Relaxed crystal structures

KNa2Au3As2 (R-3m), relaxed in r2SCAN:
{"group": "R-3m", "cell": {"a": 5.83, "c": 19.59}, "sites": [["K", "3a", 0, 0, 0], ["Na", "6c", 0, 0, 0.4163], ["Au", "9d", 0.5, 0, 0.5], ["As", "6c", 0, 0, 0.2629]]}

K2AgBi (Cmcm), relaxed in r2SCAN:
{"group": "Cmcm", "cell": {"a": 10.657, "b": 8.455, "c": 6.355}, "sites": [["K", "8g", 0.1727, 0.6518, 0.25], ["Ag", "4a", 0, 0, 0], ["Bi", "4c", 0, 0.2707, 0.25]]}

K2CdSn (Cmcm), relaxed in r2SCAN:
{"group": "Cmcm", "cell": {"a": 10.927, "b": 8.581, "c": 6.456}, "sites": [["K", "8g", 0.172, 0.6432, 0.25], ["Cd", "4a", 0, 0, 0], ["Sn", "4c", 0, 0.2636, 0.25]]}

K2MgSn (Cmcm), relaxed in r2SCAN:
{"group": "Cmcm", "cell": {"a": 11.012, "b": 8.766, "c": 6.488}, "sites": [["K", "8g", 0.1705, 0.6363, 0.25], ["Mg", "4a", 0, 0, 0], ["Sn", "4c", 0, 0.258, 0.25]]}

K2ZnSi (Cmcm), relaxed in r2SCAN:
{"group": "Cmcm", "cell": {"a": 10.405, "b": 7.751, "c": 6.054}, "sites": [["K", "8g", 0.168, 0.6436, 0.25], ["Zn", "4a", 0, 0, 0], ["Si", "4c", 0, 0.2321, 0.25]]}

K4MgZnSn2 (C2/m), relaxed in r2SCAN:
{"group": "C2/m", "cell": {"a": 8.601, "b": 10.95, "c": 6.297, "beta": 88.3}, "sites": [["K", "8j", 0.6384, 0.1711, 0.2532], ["Mg", "2a", 0, 0, 0], ["Zn", "2c", 0, 0, 0.5], ["Sn", "4i", 0.2527, 0, 0.2615]]}

K3Au3Sb2 (R-3m), relaxed in r2SCAN:
{"group": "R-3m", "cell": {"a": 6.256, "c": 21.641}, "sites": [["K", "3a", 0, 0, 0], ["K", "6c", 0, 0, 0.4199], ["Au", "9d", 0.5, 0, 0.5], ["Sb", "6c", 0, 0, 0.2582]]}

K4MgZnSi2 (C2/m), relaxed in r2SCAN:
{"group": "C2/m", "cell": {"a": 8.123, "b": 10.507, "c": 6.05, "beta": 88.36}, "sites": [["K", "8j", 0.6351, 0.1692, 0.2545], ["Mg", "2a", 0, 0, 0], ["Zn", "2c", 0, 0, 0.5], ["Si", "4i", 0.2389, 0, 0.2666]]}

K4MgZnSn2 (Pmma), relaxed in r2SCAN:
{"group": "Pmma", "cell": {"a": 6.413, "b": 10.931, "c": 8.531}, "sites": [["K", "4k", 0.25, 0.1728, 0.6329], ["K", "4k", 0.25, 0.6681, 0.1511], ["Mg", "2a", 0, 0, 0], ["Zn", "2d", 0, 0.5, 0.5], ["Sn", "2e", 0.25, 0, 0.2631], ["Sn", "2f", 0.25, 0.5, 0.7407]]}

K4MgZnSn2 (Pmma), relaxed in r2SCAN:
{"group": "Pmma", "cell": {"a": 12.401, "b": 5.118, "c": 8.877}, "sites": [["K", "4i", 0.5916, 0, 0.3416], ["K", "4j", 0.5866, 0.5, 0.8253], ["Mg", "2e", 0.25, 0, -0.0036], ["Zn", "2f", 0.25, 0.5, 0.5021], ["Sn", "2e", 0.25, 0, 0.3365], ["Sn", "2f", 0.25, 0.5, 0.8267]]}
